Relaxed structures: amorphous SiO2/HfO2 with an oxide layer of 50% Ac and 50% Al

Each slab has the added oxide between SiO2 below and HfO2 above. Learned potentials melted, quenched and relaxed it. DFT then relaxed only its middle, for up to 12 steps.

A slab (Ac4Al4Hf24O108Si24), relaxed in r2SCAN:
164
Lattice="10.5 0 0 0 10.5 0 0 0 29" pbc="T T F"
O 0.076 7.246 5.015
O 2.615 6.814 5.191
O 7.717 6.801 5.544
O 3.907 4.44 5.596
O 5.443 2.107 5.682
O 6.523 4.466 5.733
O 1.752 9.341 5.657
O 3.986 0.092 5.841
O 5.176 6.732 5.833
Si 1.427 7.761 5.767
Si 9.23 7.217 5.944
Si 3.738 6.014 6.024
O 6.92 10.473 6.027
O 9.103 8.836 6.13
Si 5.208 3.607 6.159
Si 6.545 5.991 6.3
Si 5.449 0.635 6.361
Si 2.524 10.424 6.589
O 1.488 1.186 6.815
Si 8.323 10.082 6.798
O 9.348 0.839 7
O 10.342 3.313 7.029
O 9.539 5.99 6.988
O 1.266 7.563 7.383
Si 0.108 1.765 7.509
O 3.376 6.123 7.608
O 5.057 3.62 7.775
Si 10.142 4.735 7.809
O 5.37 0.556 7.98
O 6.45 5.825 7.951
O 2.964 9.984 8.107
O 7.96 9.428 8.224
O 1.083 5.178 8.419
Si 2.001 6.512 8.38
Si 5.653 4.68 8.838
Si 4.172 0.146 8.986
O 0.52 1.511 9.095
O 9.216 4.335 9.068
Si 7.011 9.312 9.599
O 3.224 1.246 9.806
O 6.734 3.949 9.761
O 5.354 9.693 9.757
O 4.617 5.289 9.906
O 2.037 7.031 9.886
O 7.153 7.825 10.121
Si 1.614 1.042 10.229
Si 8.235 3.888 10.245
O 8.393 2.353 10.704
O 1.576 9.97 10.721
O 7.87 10.253 10.712
Si 1.871 6.515 11.419
O 8.522 4.899 11.511
Si 4.453 5.154 11.538
Si 7.914 1.097 11.609
O 1.125 1.841 11.579
O 2.823 5.281 11.752
O 3.979 10.01 11.827
O 0.369 6.045 11.863
Si 2.451 9.463 12.011
O 4.924 3.755 12.133
O 2.383 7.835 12.22
O 6.395 1.171 12.253
O 5.161 6.362 12.368
Ac 7.313 7.389 12.364
Si 9.772 5.072 12.59
Si 5.223 0.089 12.764
O 9.145 1.164 12.759
Si 0.132 1.99 12.866
O 10.272 3.589 12.97
O 6.006 9.262 13.215
O 1.93 9.954 13.416
O 9.086 5.885 13.805
O 4.335 0.815 13.937
O 0.802 1.565 14.274
Ac 5.173 3.582 14.404
Al 2.488 0.662 14.536
Ac 4.37 7.882 14.651
O 6.574 6.808 14.843
O 3.616 5.456 15.133
O 6.364 1.631 15.383
O 7.517 4.01 15.485
O 3.029 2.047 15.584
Hf 8.049 5.859 15.643
Ac 8.667 1.715 15.846
O 3.085 9.991 15.844
O 5.959 9.467 16.121
O 8.87 9.382 16.191
Hf 4.821 0.786 16.295
Al 1.632 2.466 16.644
O 0.004 3.281 16.554
O 9.669 6.43 16.722
Hf 2.994 5.634 16.925
Si 7.364 9.373 16.916
O 3.341 7.616 16.955
Al 9.58 8.112 17.401
O 2.539 3.731 17.469
O 1.371 0.938 17.594
O 5.06 2.402 17.672
O 7.639 7.952 17.661
O 7.496 0.274 17.771
O 0.77 8.509 17.833
Hf 2.584 9.37 17.819
O 7.708 5.36 17.898
O 4.68 5.394 17.987
Hf 9.724 4.489 18.085
O 4.308 10.468 18.096
O 1.114 5.617 18.178
O 8.193 2.881 18.292
Hf 6.258 3.92 18.448
O 0.426 3.206 19.21
Al 2.047 3.97 19.169
O 9.493 7.847 19.316
O 2.752 7.872 19.45
Hf 7.713 6.81 19.5
Hf 7.737 1.232 19.575
Hf 0.996 1.28 19.586
Hf 4.474 1.354 19.562
Hf 4.444 6.712 19.637
Hf 0.865 7.034 19.57
O 6.008 7.818 19.677
O 2.8 2.515 19.805
O 6.152 2.631 19.936
O 9.582 5.4 19.948
O 9.633 0.479 19.962
O 6.175 5.282 20.04
O 2.537 10.487 19.959
O 6.139 0.137 20.113
O 2.699 5.317 20.094
O 0.897 1.294 21.703
O 4.388 1.294 21.702
O 7.894 1.289 21.7
O 0.9 6.541 21.684
O 4.383 6.542 21.685
O 7.894 6.535 21.682
O 0.895 4.012 21.895
O 4.395 4.013 21.896
O 7.895 4.007 21.886
O 0.898 9.266 21.886
O 4.394 9.266 21.886
O 7.895 9.262 21.879
Hf 2.645 5.129 22.174
Hf 6.146 5.123 22.169
Hf 9.645 5.123 22.169
Hf 2.645 10.385 22.183
Hf 6.146 10.379 22.178
Hf 9.647 10.379 22.179
Hf 0.895 2.542 23.29
Hf 4.395 2.543 23.289
Hf 7.895 2.54 23.286
Hf 0.897 7.789 23.27
Hf 4.394 7.791 23.271
Hf 7.896 7.788 23.265
O 2.644 6.496 23.649
O 6.144 6.495 23.636
O 9.646 6.492 23.637
O 2.644 1.247 23.665
O 6.146 1.244 23.656
O 9.645 1.242 23.658
O 2.645 3.691 23.709
O 6.148 3.689 23.708
O 9.642 3.687 23.707
O 2.646 8.939 23.702
O 6.147 8.935 23.697
O 9.644 8.932 23.695

A slab (Ac4Al4Hf24O108Si24), relaxed in r2SCAN:
164
Lattice="10.5 0 0 0 10.5 0 0 0 29" pbc="T T F"
O 3.287 2.171 5.119
O 3.533 9.895 5.063
O 1.272 0.677 5.152
O 3.229 7.18 5.412
O 9.991 2.781 5.505
O 2.45 4.68 5.629
Si 2.821 0.724 5.666
O 5.011 3.895 5.806
O 9.232 0.253 5.855
Si 0.002 1.269 5.912
O 7.404 2.807 5.962
Si 3.462 3.5 6.025
Si 3.416 8.642 6.093
Si 2.376 6.126 6.323
Si 8.826 3.444 6.433
O 8.62 5.064 6.532
O 0.836 6.633 6.485
Si 6.089 3.212 6.81
O 1.993 8.897 6.889
O 4.726 8.61 7.026
O 7.237 9.408 6.98
O 6.768 6.92 7.226
Si 8.752 9.887 7.154
O 3.221 0.674 7.272
O 9.786 8.64 7.327
Si 0.744 7.982 7.416
O 0.48 1.343 7.472
O 5.498 1.942 7.632
O 3.233 3.182 7.625
Si 7.53 5.58 7.648
Si 6.188 8.374 7.644
O 3.021 6.167 7.838
O 6.457 4.384 7.861
O 9.069 2.975 7.975
Si 3.953 1.817 8.174
O 8.807 0.345 8.473
Si 9.789 1.639 8.532
O 1.162 7.587 8.953
O 8.179 5.803 9.097
Si 2.637 6.934 9.25
O 6.084 8.748 9.219
O 3.74 1.646 9.721
O 3.569 8.208 9.695
O 10.377 1.723 9.996
O 10.493 5.153 10.152
O 2.921 5.839 10.405
Si 4.959 8.675 10.374
Si 9.002 5.61 10.502
Ac 1.453 3.504 10.647
O 4.715 10.134 11.135
Si 3.788 1.019 11.259
O 8.846 7.018 11.27
O 5.508 7.549 11.402
O 8.358 4.439 11.488
O 2.269 1.045 11.691
O 4.786 2.204 11.94
Ac 10.161 0.481 12.138
O 5.609 4.922 12.18
Al 3.039 6.023 12.159
O 10.38 2.976 12.443
O 1.62 6.923 12.394
O 8.095 1.928 12.549
O 3.142 4.271 12.519
Si 5.746 6.508 12.642
O 7.963 9.587 12.574
Si 8.812 3.41 12.676
Si 4.652 3.675 12.699
Al 8.415 7.907 12.667
O 4.246 6.685 13.39
O 7.072 6.919 13.443
O 10.031 8.254 13.443
Ac 6.418 0.545 13.552
Si 0.775 7.274 13.688
O 4.074 0.227 13.851
O 5.022 3.327 14.227
O 8.413 3.955 14.164
O 0.276 5.888 14.365
O 0.855 0.593 14.505
O 1.837 7.996 14.747
O 0.932 3.419 14.838
Si 3.734 0.499 15.374
Si 1.245 1.935 15.364
Si 0.977 4.916 15.44
Hf 3.823 7.207 15.511
Al 1.167 9.537 15.482
O 2.916 1.992 15.552
O 5.294 8.48 15.603
O 2.571 5.262 15.684
O 5.126 5.661 15.931
Hf 4.25 3.901 16
Ac 7.676 4.882 16.108
O 2.744 9.961 16.097
O 5.144 0.659 16.214
O 10.312 9.087 16.38
O 0.457 1.798 16.74
O 5.985 3.156 16.811
O 0.08 5.121 16.77
O 3.68 7.647 17.503
Hf 5.471 9.085 17.498
O 7.511 8.306 17.583
Al 9.243 8.896 17.663
O 3.696 3.341 17.973
Hf 5.276 1.772 18.159
O 8.95 3.618 18.242
O 4.079 0.063 18.421
O 6.54 0.127 18.354
O 9.157 0.077 18.439
O 9.552 7.279 18.513
Hf 10.307 1.883 18.562
Hf 0.058 5.435 18.752
O 6.975 5.367 18.914
O 1.954 5.903 19.13
O 1.195 0.688 19.229
O 0.949 3.535 19.205
O 5.62 7.83 19.173
Hf 3.683 7.119 19.434
Hf 7.605 7.24 19.411
O 6.557 2.252 19.63
Hf 2.862 3.866 19.696
Hf 2.862 0.213 19.928
Hf 7.784 0.344 19.892
Hf 7.808 3.835 19.858
O 3.732 2.034 20.258
O 9.052 1.954 20.314
O 4.135 5.334 20.279
O 9.182 5.398 20.316
O 3.329 8.825 20.361
O 8.21 8.955 20.364
O 5.557 0.197 21.946
O 5.558 3.695 21.947
O 5.559 7.196 21.943
O 0.308 0.188 21.96
O 0.31 3.689 21.963
O 0.31 7.191 21.963
O 3.03 0.191 22.142
O 3.032 3.695 22.145
O 3.03 7.194 22.14
O 8.282 0.201 22.153
O 8.284 3.697 22.151
O 8.286 7.199 22.152
Hf 4.149 1.944 22.428
Hf 9.4 1.947 22.447
Hf 4.148 5.446 22.427
Hf 9.401 5.447 22.448
Hf 4.148 8.944 22.425
Hf 9.4 8.95 22.446
Hf 1.568 0.19 23.54
Hf 6.809 0.199 23.535
Hf 1.569 3.691 23.542
Hf 6.81 3.698 23.535
Hf 1.568 7.192 23.542
Hf 6.81 7.199 23.532
O 0.278 1.941 23.916
O 5.519 1.951 23.903
O 0.273 5.44 23.92
O 5.517 5.451 23.901
O 0.273 8.947 23.919
O 5.518 8.949 23.899
O 2.72 1.941 23.959
O 7.96 1.95 23.969
O 2.716 5.445 23.959
O 7.958 5.449 23.964
O 2.717 8.939 23.96
O 7.958 8.95 23.965

A slab (Ac4Al4Hf24O108Si24), relaxed in r2SCAN:
164
Lattice="10.5 0 0 0 10.5 0 0 0 29" pbc="T T F"
O 6.418 1.572 5.21
O 6.151 4.342 5.236
O 4.098 6.416 5.211
O 1.29 6.825 5.255
O 8.534 3.008 5.383
O 9.166 7.465 5.356
O 7.341 9.453 5.517
O 0.769 2.7 5.782
Si 6.956 3.012 5.779
O 10.021 4.987 5.845
Si 5.498 5.743 5.843
O 6.619 6.899 5.787
O 4.811 10.078 5.775
Si 6.309 0.128 5.969
Si 10.364 6.546 5.986
Si 2.75 7.057 5.95
Si 7.791 7.989 6.07
O 2.642 0.963 6.24
Si 9.867 3.431 6.191
O 2.774 8.665 6.181
Si 3.431 10.082 6.604
Si 2.055 2.389 6.738
O 3.116 3.634 6.759
O 5.06 5.32 7.35
O 2.64 6.227 7.344
O 6.863 2.955 7.413
O 6.517 0.387 7.554
O 10.346 6.828 7.597
Si 3.524 4.917 7.703
O 8.091 8.083 7.678
O 9.66 3.035 7.765
O 3.594 10.123 8.21
O 1.585 2.335 8.296
Si 6.589 1.735 8.44
Si 9.029 7.041 8.517
O 8.13 5.674 8.691
Si 0.282 3.03 8.942
O 4.998 1.811 9.017
O 3.239 4.669 9.289
Si 4.267 0.389 9.465
O 0.628 4.513 9.468
O 7.604 1.264 9.597
O 6.085 4.138 9.825
O 9.361 7.862 9.857
Si 7.358 5.055 10.054
O 10.435 2.089 10.162
Si 1.92 5.186 10.229
O 5.494 10.268 10.374
O 3.057 0.731 10.483
O 1.731 6.727 10.498
Si 6.928 0.415 10.845
O 6.965 6.423 10.89
O 10.296 10.134 10.934
O 8.297 4.031 11.037
Si 9.278 8.885 11.089
Ac 4.442 3.348 11.329
O 7.832 9.66 11.292
Si 10.476 1.156 11.444
O 2.302 4.511 11.665
O 6.775 1.77 11.823
Si 2.721 0.294 12.059
Si 8.049 2.829 12.114
O 1.329 1.13 12.342
Si 6.188 6.659 12.302
O 9.293 1.804 12.352
O 9.701 8.02 12.383
O 2.63 9.231 12.426
O 5.168 7.902 12.514
O 5.316 5.288 12.633
O 3.976 0.845 12.889
Ac 1.703 6.952 12.864
O 7.695 3.535 13.539
O 7.305 6.822 13.492
Hf 4.607 9.412 13.786
Al 8.769 7.721 13.872
O 6.236 10.393 13.979
O 8.836 9.336 14.581
O 10.012 6.808 14.755
O 3.189 6.955 14.827
Al 7.579 10.487 15.031
Si 7.999 3.136 15.09
Ac 5.224 5.729 15.091
O 3.025 9.706 15.129
O 8.348 1.591 15.223
O 5.367 8.208 15.585
O 9.236 4.083 15.671
Ac 0.467 9.835 15.689
O 6.763 3.674 16.01
Al 9.304 5.91 16.079
O 7.716 6.637 16.328
Hf 3.444 8.333 16.5
O 1.68 3.999 16.573
O 7.26 10.083 16.684
O 0.536 1.537 16.853
O 1.505 7.656 16.92
O 4.417 4.18 17.159
Hf 10.394 3.389 17.331
O 4.481 6.808 17.516
Hf 6.459 7.619 17.527
Si 2.896 3.919 17.599
O 10.189 5.543 17.596
O 2.591 9.798 17.919
Hf 6.513 3.771 18.03
O 5.072 9.275 18.033
O 10.403 9.747 18.004
O 5.707 1.903 18.204
O 2.835 2.434 18.32
Hf 6.641 0.093 18.417
O 6.405 5.722 18.515
Hf 1.168 6.69 18.548
Hf 1.361 0.768 18.616
O 8.34 3.1 18.567
O 2.545 5.048 18.78
O 7.631 8.628 18.853
O 0.25 2.794 19.225
Hf 4.445 5.95 19.416
O 2.816 7.455 19.545
O 8.176 0.603 19.614
Hf 3.799 9.223 19.648
Hf 9.362 9.267 19.6
Hf 4.263 1.998 19.683
Al 9.238 2.01 19.843
O 5.159 3.907 19.934
O 0.045 7.608 19.951
O 5.349 0.315 20.135
O 2.825 0.557 20.069
O 5.293 7.61 20.112
O 0.055 0.485 20.172
O 4.14 2.224 21.733
O 9.39 2.224 21.735
O 4.14 5.726 21.733
O 9.39 5.725 21.735
O 4.14 9.224 21.732
O 9.39 9.223 21.734
O 1.417 2.221 21.935
O 6.669 2.223 21.931
O 1.418 5.721 21.933
O 6.669 5.722 21.93
O 1.418 9.222 21.932
O 6.668 9.224 21.929
Hf 0.307 0.469 22.22
Hf 5.557 0.474 22.217
Hf 0.305 3.971 22.221
Hf 5.557 3.974 22.216
Hf 0.305 7.471 22.22
Hf 5.556 7.473 22.215
Hf 2.893 2.221 23.32
Hf 8.142 2.222 23.32
Hf 2.893 5.72 23.32
Hf 8.143 5.722 23.32
Hf 2.894 9.22 23.319
Hf 8.141 9.223 23.319
O 1.748 0.47 23.745
O 4.19 0.473 23.689
O 6.997 0.474 23.742
O 9.439 0.472 23.692
O 1.748 3.971 23.748
O 4.188 3.973 23.688
O 6.997 3.974 23.744
O 9.438 3.974 23.694
O 1.749 7.471 23.745
O 4.19 7.473 23.691
O 6.998 7.474 23.742
O 9.439 7.473 23.695

A slab (Ac4Al4Hf24O108Si24), relaxed in r2SCAN:
164
Lattice="10.5 0 0 0 10.5 0 0 0 29" pbc="T T F"
O 5.259 4.156 5.239
O 2.559 4.74 5.169
O 4.433 6.752 5.183
O 10.474 4.151 5.506
Si 4.066 5.213 5.617
O 2.59 8.597 5.616
O 5.955 1.586 5.724
O 5.133 9.379 5.679
O 7.864 3.404 5.917
O 10.284 9.016 5.894
Si 4.122 8.143 6.022
Si 6.244 3.152 6.103
Si 1.242 4.993 6.121
O 0.971 6.608 6.152
O 7.634 10.082 6.18
Si 6.064 0.06 6.337
Si 1.165 8.214 6.323
Si 9.262 3.897 6.581
Si 8.955 9.348 6.819
O 3.843 5.244 7.216
O 9.126 5.378 7.223
O 8.441 7.936 7.393
O 5.896 3.523 7.649
O 4.256 7.725 7.62
O 1.379 4.453 7.672
O 5.434 0.229 7.837
O 9.848 2.943 7.795
O 1.408 8.662 7.856
O 6.817 6.023 7.997
O 9.446 10.3 8.033
Si 8.358 6.497 8.073
Si 3.867 6.323 8.41
Si 6.134 4.733 8.71
Si 0.545 3.571 8.77
Si 5.747 0.975 9.222
O 7.369 1.183 9.309
O 2.576 6.825 9.297
Si 1.894 8.34 9.339
O 4.563 2.126 9.369
O 1.753 2.595 9.351
O 4.88 5.527 9.388
Si 8.515 10.442 9.441
O 8.854 6.429 9.617
O 2.98 9.467 9.774
O 6.905 3.97 9.898
O 7.652 9.173 9.88
O 10.438 4.39 10.016
Si 3.175 2.542 10.16
O 0.675 8.452 10.395
O 5.299 10.472 10.445
O 9.688 0.219 10.57
Si 9.539 5.51 10.785
O 3.449 3.959 10.863
Si 3.739 10.28 10.937
O 3.085 1.258 11.226
Si 10.395 9.513 11.426
Si 7.094 3.834 11.525
O 4.434 6.7 11.598
O 8.388 4.829 11.717
Ac 6.332 8.382 11.749
Si 4.261 5.098 11.795
O 10.284 6.35 11.904
O 5.712 4.445 12.148
O 7.542 2.535 12.3
O 9.221 8.798 12.289
O 3.952 9.485 12.284
O 1.099 9.97 12.418
O 1.139 2.533 12.675
O 3.21 5.082 13.036
Al 9.399 7.269 13.165
Ac 2.563 7.66 13.239
Al 2.148 3.758 13.484
O 7.625 6.965 13.516
Hf 2.055 0.935 13.571
Ac 9.435 2.865 13.852
O 0.757 4.576 14.118
O 3.167 2.585 14.333
O 5.268 7.969 14.287
O 0.077 7.271 14.399
Si 6.544 7.089 14.773
O 0.554 1.032 14.904
O 3.067 10.281 14.875
O 2.618 6.459 15.316
O 5.709 5.81 15.407
O 9.178 4.774 15.592
Hf 0.552 5.741 15.657
O 7.44 7.8 15.955
O 7.415 3.022 16.132
Ac 4.933 3.384 16.09
Al 3.829 0.024 16.4
Al 0.864 0.178 16.413
Hf 4.114 6.826 16.48
O 0.885 8.965 16.559
Si 8.286 4.183 16.827
O 1.254 4.252 16.813
O 4.41 8.895 16.908
O 5.077 1.119 17.044
O 2.401 0.618 17.391
O 7.41 5.401 17.514
O 10.302 1.043 17.572
O 4.418 5.207 17.64
O 9.864 6.526 17.631
Hf 7.927 7.521 17.816
O 2.468 6.845 17.879
Hf 1.014 2.814 18.146
O 9.304 3.741 18.073
Hf 0.788 7.969 18.22
O 5.842 7.33 18.265
Si 5.185 8.831 18.4
O 9.207 8.897 18.544
O 6.469 9.773 18.478
O 2.909 3.287 18.593
O 6.09 3.351 18.771
Hf 6.107 1.33 18.902
Hf 2.671 5.201 19.214
Hf 6.014 5.29 19.2
Hf 9.72 0.174 19.339
Hf 9.748 5.288 19.401
O 3.953 9.104 19.376
Hf 2.694 0.174 19.468
O 1.053 9.45 19.478
O 8.008 1.217 19.743
O 0.82 4.105 19.65
O 7.902 6.34 19.767
O 0.81 6.56 19.846
O 4.391 1.262 19.866
O 0.935 1.396 19.854
O 4.335 6.071 19.969
O 2.642 0.036 21.507
O 6.14 0.036 21.507
O 9.644 0.036 21.508
O 2.64 5.287 21.506
O 6.142 5.287 21.506
O 9.643 5.287 21.504
O 2.642 2.562 21.699
O 6.142 2.562 21.701
O 9.639 2.562 21.699
O 2.641 7.813 21.697
O 6.142 7.813 21.701
O 9.641 7.813 21.699
Hf 0.89 1.447 21.989
Hf 4.391 1.447 21.99
Hf 7.89 1.447 21.99
Hf 0.89 6.697 21.988
Hf 4.391 6.698 21.988
Hf 7.891 6.698 21.988
Hf 2.642 4.033 23.088
Hf 6.142 4.034 23.089
Hf 9.641 4.034 23.089
Hf 2.641 9.283 23.09
Hf 6.142 9.284 23.09
Hf 9.643 9.283 23.09
O 0.892 0.078 23.464
O 4.391 0.077 23.465
O 7.891 0.076 23.464
O 0.89 2.886 23.512
O 4.391 2.886 23.515
O 7.891 2.885 23.517
O 0.89 5.328 23.462
O 4.39 5.327 23.462
O 7.893 5.327 23.462
O 0.892 8.135 23.513
O 4.39 8.135 23.514
O 7.892 8.135 23.516

A slab (Ac4Al4Hf24O108Si24), relaxed in r2SCAN:
164
Lattice="10.5 0 0 0 10.5 0 0 0 29" pbc="T T F"
O 8.712 0.802 5.172
O 3.571 0.845 5.339
O 0.924 1.578 5.287
O 3.072 6.178 5.328
O 9.361 3.34 5.414
O 2.744 3.464 5.428
O 8.337 8.736 5.614
O 6.132 10.405 5.57
O 0.664 5.128 5.735
Si 9.87 1.815 5.752
O 8.807 6.131 5.824
O 4.128 8.732 5.798
Si 2.43 1.911 5.856
Si 7.721 10.218 5.916
Si 2.249 4.91 5.976
Si 4.583 10.281 6.097
Si 9.651 4.77 6.158
Si 3.612 7.319 6.384
Si 8.448 7.494 6.654
O 4.711 6.505 7.262
O 7.008 7.413 7.348
O 9.931 1.533 7.355
O 2.352 7.602 7.394
O 2.51 1.845 7.483
O 7.852 10.403 7.528
O 2.392 4.998 7.601
O 4.439 0.126 7.7
O 9.295 4.494 7.731
O 9.434 7.773 7.932
O 7.606 2.42 8.024
O 6.715 4.896 8.112
Si 6.062 6.389 8.123
Si 8.604 1.15 8.209
Si 2.115 6.365 8.433
Si 3.667 1.329 8.502
Si 7.96 3.932 8.483
O 4.771 2.489 8.878
O 0.678 6.483 9.166
Si 10.017 7.579 9.413
O 2.975 0.399 9.592
O 9.017 0.758 9.724
O 5.715 6.735 9.676
O 3.072 6.77 9.68
O 8.261 3.838 10.071
O 0.005 9.021 10.071
O 4.181 4.64 10.241
Si 4.615 3.128 10.409
Si 4.367 6.22 10.434
O 8.938 6.947 10.458
Si 10.049 10.495 10.717
O 0.871 0.943 10.97
Si 2.491 0.939 11.004
O 3.32 2.362 11.11
O 6.009 3.128 11.232
Si 7.557 3.653 11.54
Si 8.887 6.363 11.982
O 4.381 6.61 11.99
O 2.952 10.333 12.088
O 7.756 5.194 12.153
O 9.454 10.187 12.184
O 10.439 5.837 12.27
O 8.151 2.617 12.588
O 8.722 7.486 13.126
O 1.351 3.765 13.244
Si 3.856 6.03 13.423
Ac 0.541 8.732 13.415
Si 3.835 0.164 13.465
Si 0.916 5.282 13.45
O 2.181 6.395 13.466
O 5.319 10.106 13.538
O 3.827 1.743 13.635
O 3.967 4.455 13.598
Ac 7.518 0.621 13.732
Al 2.875 3.135 13.95
O 2.703 10 14.495
O 4.706 6.811 14.554
O 0.146 5.488 14.904
O 9.526 0.692 15.268
O 2.217 2.76 15.54
Ac 8.075 6.871 15.497
O 10.157 8.335 15.556
Ac 10.005 2.981 15.893
O 7.476 3.506 16.044
O 7.698 9.344 16.079
O 6.155 1.25 16.348
O 2.983 5.444 16.374
O 2.419 7.875 16.444
Al 9.571 9.841 16.437
Hf 4.359 6.964 16.517
Hf 2.786 9.797 16.463
O 4.757 9.105 16.657
Al 2.898 3.699 16.829
Hf 1.044 6.293 16.754
Si 6.274 2.818 16.878
Al 6.287 10.054 16.881
O 4.756 3.502 17.049
O 0.903 10.096 17.099
O 6.289 6.648 17.181
O 1.094 4.283 17.41
O 9.54 6.31 17.374
O 9.308 10.145 18.223
O 3.041 0.092 18.306
O 2.81 2.691 18.362
O 9.673 2.851 18.388
O 6.551 2.928 18.523
O 4.181 6.659 18.543
O 6.336 10.072 18.644
O 1.159 6.746 18.704
Hf 1.033 10.003 19.148
Hf 6.289 6.571 19.217
Hf 1.086 3.337 19.266
Hf 4.476 3.227 19.386
Hf 9.558 6.605 19.394
O 7.884 7.849 19.449
O 7.902 5.277 19.473
Hf 4.407 9.97 19.6
Hf 8.258 3.193 19.666
Hf 8.115 9.952 19.723
O 2.662 4.619 19.901
Hf 2.795 6.652 19.894
O 2.597 8.75 19.875
O 0.76 1.319 19.996
O 4.893 1.388 20.099
O 10.432 4.816 20.123
O 5.388 4.889 20.102
O 10.38 8.532 20.078
O 7.913 1.338 20.22
O 5.342 8.237 20.166
O 3.993 3.104 21.701
O 9.247 3.122 21.7
O 3.998 6.593 21.707
O 9.25 6.622 21.699
O 3.992 10.116 21.71
O 9.245 10.111 21.708
O 1.27 3.115 21.902
O 6.522 3.113 21.888
O 1.277 6.616 21.899
O 6.523 6.609 21.89
O 1.271 10.112 21.915
O 6.517 10.114 21.904
Hf 0.158 1.365 22.193
Hf 5.401 1.365 22.191
Hf 0.157 4.868 22.186
Hf 5.402 4.859 22.185
Hf 0.157 8.363 22.198
Hf 5.409 8.359 22.188
Hf 2.741 3.111 23.289
Hf 7.986 3.117 23.281
Hf 2.741 6.607 23.291
Hf 7.991 6.613 23.281
Hf 2.742 10.111 23.298
Hf 7.989 10.115 23.289
O 1.591 1.365 23.723
O 4.032 1.364 23.667
O 6.839 1.37 23.714
O 9.277 1.371 23.655
O 1.588 4.865 23.719
O 4.031 4.851 23.661
O 6.837 4.864 23.71
O 9.278 4.872 23.651
O 1.593 8.357 23.728
O 4.033 8.355 23.655
O 6.842 8.361 23.712
O 9.281 8.364 23.664

A slab (Ac4Al4Hf24O108Si24), relaxed in r2SCAN:
164
Lattice="10.5 0 0 0 10.5 0 0 0 29" pbc="T T F"
O 4.519 5.859 5.173
O 6.736 7.377 5.312
O 4.384 8.617 5.275
O 4.951 3.143 5.508
O 5.227 0.574 5.71
O 8.844 5.83 5.65
Si 5.155 7.275 5.696
O 8.979 3.137 5.849
O 2.621 10.382 5.962
O 0.638 4.596 6.107
Si 4.517 4.554 6.164
Si 8.043 7.101 6.247
Si 4.161 9.939 6.181
O 9.036 8.365 6.309
O 8.569 0.456 6.356
O 1.422 2.11 6.417
Si 9.541 4.578 6.366
Si 5.426 1.963 6.525
Si 8.461 1.982 6.871
O 3.075 4.313 6.857
Si 1.598 0.597 6.998
Si 1.624 3.633 6.971
O 6.899 2.22 7.09
Si 9.264 9.726 7.145
O 0.322 10.137 7.19
O 5.689 4.797 7.271
O 5.017 7.252 7.322
O 7.51 6.721 7.744
O 4.37 9.854 7.821
O 4.508 1.939 7.879
O 9.303 4.631 7.999
Si 6.006 6.187 8.043
O 9.339 2.092 8.252
O 2.257 0.732 8.476
O 1.1 3.578 8.524
O 8.564 9.489 8.613
Si 3.866 0.668 8.662
Si 10.008 3.449 8.884
O 5.607 6.032 9.598
O 4.47 0.508 10.144
Si 8.502 9.568 10.237
O 4.917 8.39 10.342
O 9.793 3.819 10.418
O 3.121 6.492 10.613
O 6.98 10.017 10.585
Si 4.739 6.827 10.741
O 9.63 0.103 10.788
Si 5.386 9.84 10.839
O 8.882 8.214 11.064
O 0.459 6.618 11.271
O 1.799 4.392 11.432
Si 0.352 3.679 11.641
Si 1.944 6.041 11.622
O 0.592 2.086 11.694
Si 9.838 1.07 12.059
Si 9.793 7.393 12.138
O 5.196 6.43 12.217
O 8.388 1.729 12.296
O 5.086 9.93 12.405
O 10.12 4.256 12.943
O 8.673 6.398 12.854
O 7.462 4.015 13.113
O 5.783 2.106 13.18
O 2.31 6.246 13.181
Ac 3.934 3.58 13.273
O 0.057 8.139 13.344
O 10.494 0.525 13.445
Si 7.334 2.37 13.415
Si 8.745 4.903 13.466
O 3.108 0.969 13.589
O 3.138 8.863 13.738
Si 4.088 10.18 13.66
Al 1.454 1.417 14.079
O 1.695 3.141 14.215
Ac 5.399 7.322 14.418
Hf 1.694 7.656 14.541
O 7.949 1.9 14.829
O 4.738 5.141 14.868
O 5.177 9.982 14.852
O 8.827 4.846 15.096
Ac 9.125 0.03 15.625
O 1.049 1.113 15.775
O 0.662 6.387 15.781
O 0.868 9.03 15.947
O 3.328 7.546 16.096
O 3.717 3.116 16.318
O 7.156 9.16 16.305
Al 4.866 4.457 16.446
Si 7.794 4.831 16.355
O 7.124 6.314 16.425
Ac 1.018 3.745 16.451
O 6.527 3.769 16.502
Al 5.418 9.97 16.587
Al 1.889 10.336 16.75
O 3.659 0.021 16.852
Hf 0.398 7.511 17.418
O 8.67 4.092 17.528
O 4.794 5.689 17.748
O 5.779 0.789 17.837
O 8.723 1.215 17.877
Hf 7.541 7.877 17.866
O 5.395 8.572 17.862
Hf 3.765 1.945 17.968
O 1.885 6.203 18.04
O 9.191 6.569 17.962
O 9.377 9.05 17.959
O 1.862 1.03 18.148
Hf 3.619 7.44 18.086
O 1.799 8.842 18.223
Hf 7.199 2.502 18.293
O 5.259 3.172 18.748
O 2.659 3.518 18.666
O 0.133 3.954 19.171
Hf 9.073 5.125 19.436
Hf 8.903 10.461 19.436
O 7.307 9.094 19.535
Hf 1.807 4.977 19.625
Hf 5.557 5.01 19.562
Hf 5.499 10.024 19.585
O 7.422 3.866 19.74
O 7.074 6.38 19.668
O 3.796 8.911 19.742
Hf 2.13 10.25 19.654
O 3.826 0.975 19.964
O 7.203 1.115 20.022
O 3.757 6.098 20.015
O 0.227 0.483 20.098
O 0.197 6.357 20.106
O 1.984 5.095 21.671
O 5.477 5.09 21.675
O 8.976 5.091 21.672
O 1.987 10.338 21.696
O 5.479 10.336 21.698
O 8.974 10.336 21.698
O 1.984 2.365 21.881
O 5.479 2.363 21.892
O 8.98 2.362 21.887
O 1.986 7.622 21.869
O 5.489 7.62 21.872
O 8.984 7.62 21.87
Hf 0.234 6.505 22.15
Hf 3.731 1.247 22.183
Hf 7.229 1.249 22.185
Hf 0.232 1.25 22.179
Hf 3.735 6.502 22.151
Hf 7.234 6.502 22.154
Hf 1.983 3.843 23.26
Hf 5.479 3.843 23.267
Hf 8.981 3.843 23.262
Hf 1.987 9.081 23.274
Hf 5.486 9.081 23.276
Hf 8.984 9.08 23.275
O 0.231 5.135 23.622
O 3.729 5.135 23.629
O 7.229 5.135 23.63
O 0.233 10.376 23.649
O 0.233 2.695 23.696
O 3.728 2.693 23.704
O 7.231 2.695 23.702
O 0.236 7.932 23.688
O 3.737 7.931 23.688
O 7.238 7.932 23.693
O 3.733 10.375 23.658
O 7.229 10.377 23.659
